Relaxed point defects in LaHf3N5 (Cmcm)

Each is one defect in a periodic cell, named by the atoms that it adds and removes. Nearby atoms may have rearranged, and its site needn't be the most stable one. Unless it was free, the lattice is the bulk crystal's, which may come from another functional.

One N vacancy (Hf42La14N69, net moment 1 μB), relaxed in r2SCAN:
125
Lattice="0 -10.7162 0 -11.2982 16.0743 0 -11.2982 16.0743 -13.7055" pbc="T T T"
Hf -17.74 16.068 -13.701
Hf -14.525 16.067 -13.702
Hf -19.37 21.425 -13.702
Hf -16.155 21.426 -13.701
N -14.518 12.137 -12.998
N -11.298 12.159 -13.011
N -19.376 17.495 -12.998
N -16.136 17.502 -12.994
N -12.901 17.508 -13.004
N -20.993 22.866 -13.004
N -17.759 22.86 -12.994
Hf -11.298 8.322 -12.456
Hf -16.147 13.563 -12.175
Hf -12.907 13.565 -12.178
Hf -17.747 18.921 -12.175
Hf -14.519 18.909 -12.182
Hf -19.376 24.267 -12.182
Hf -20.988 29.639 -12.178
N -12.879 9.579 -11.874
N -17.759 14.949 -11.865
N -14.512 14.966 -11.854
N -11.298 14.969 -11.858
N -19.383 20.324 -11.854
N -16.136 20.307 -11.865
N -21.016 25.653 -11.874
La -9.675 5.549 -10.279
La -14.527 10.949 -10.279
La -11.298 10.943 -10.279
N -16.139 12.771 -10.279
N -12.912 12.773 -10.279
N -9.685 12.773 -10.279
La -16.145 16.307 -10.279
La -12.922 16.266 -10.279
N -17.755 18.129 -10.279
N -14.467 18.119 -10.279
La -17.75 21.665 -10.279
N -19.428 23.477 -10.279
La -19.368 27.023 -10.279
N -8.085 4.25 -8.704
N -12.879 9.579 -8.685
N -9.718 9.579 -8.685
N -17.759 14.949 -8.693
N -14.512 14.966 -8.704
N -11.298 14.969 -8.7
N -16.136 20.307 -8.693
Hf -8.078 8.193 -8.377
Hf -16.147 13.563 -8.383
Hf -12.907 13.565 -8.38
Hf -9.689 13.565 -8.38
Hf -17.747 18.921 -8.383
Hf -14.519 18.909 -8.377
Hf -11.298 8.322 -8.102
N -8.078 1.421 -7.56
N -9.695 6.792 -7.554
N -6.461 6.786 -7.564
N -14.518 12.137 -7.56
N -16.136 17.502 -7.564
N -12.901 17.508 -7.554
N -11.298 12.159 -7.548
Hf -6.442 -0.006 -6.857
Hf -11.298 5.366 -6.853
Hf -8.072 5.351 -6.856
Hf -12.958 10.758 -6.853
Hf -9.639 10.758 -6.853
Hf -14.525 16.067 -6.856
Hf -16.155 21.426 -6.857
N -9.684 3.931 -6.156
N -6.464 3.928 -6.161
N -11.298 9.249 -6.203
N -8.066 9.292 -6.156
N -16.132 14.644 -6.161
N -12.912 14.647 -6.156
N -14.53 20.008 -6.156
Hf -8.061 2.516 -5.328
Hf -4.846 2.515 -5.329
Hf -12.936 7.856 -5.295
Hf -9.66 7.856 -5.295
Hf -6.452 7.874 -5.329
Hf -14.535 13.232 -5.328
Hf -11.298 13.23 -5.344
N -6.453 1.121 -5.026
N -11.298 6.477 -5.011
N -8.073 6.479 -5.021
N -4.846 6.479 -5.026
N -12.909 11.826 -5.024
N -9.688 11.826 -5.024
N -14.523 17.195 -5.021
La -3.239 -5.582 -3.426
N -3.229 -2.066 -3.426
La -4.84 -0.227 -3.426
N -8.069 3.292 -3.426
N -4.844 3.301 -3.426
La -9.691 5.098 -3.426
La -6.458 5.131 -3.426
N -12.902 8.687 -3.426
N -9.694 8.687 -3.426
N -6.454 8.659 -3.426
La -11.298 10.522 -3.426
La -8.059 10.493 -3.426
N -11.298 13.996 -3.426
La -12.906 15.814 -3.426
N -1.61 -4.248 -1.829
N -6.453 1.121 -1.827
N -3.225 1.121 -1.832
N -11.298 6.477 -1.842
N -8.073 6.479 -1.832
N -4.846 6.479 -1.827
N -9.688 11.826 -1.829
Hf -1.638 -8.218 -1.557
Hf -9.66 7.856 -1.557
Hf -3.237 -2.842 -1.525
Hf -8.061 2.516 -1.525
Hf -4.846 2.515 -1.524
Hf -6.452 7.874 -1.524
Hf -11.298 13.23 -1.508
N -4.834 -1.43 -0.691
N -1.614 -1.427 -0.696
N -9.684 3.931 -0.696
N -6.464 3.928 -0.691
N -3.232 3.934 -0.697
N -11.298 9.249 -0.65
N -8.066 9.292 -0.697
Hf 0 -10.709 0
Hf -1.659 -5.317 0.001
Hf -9.639 10.758 0.001
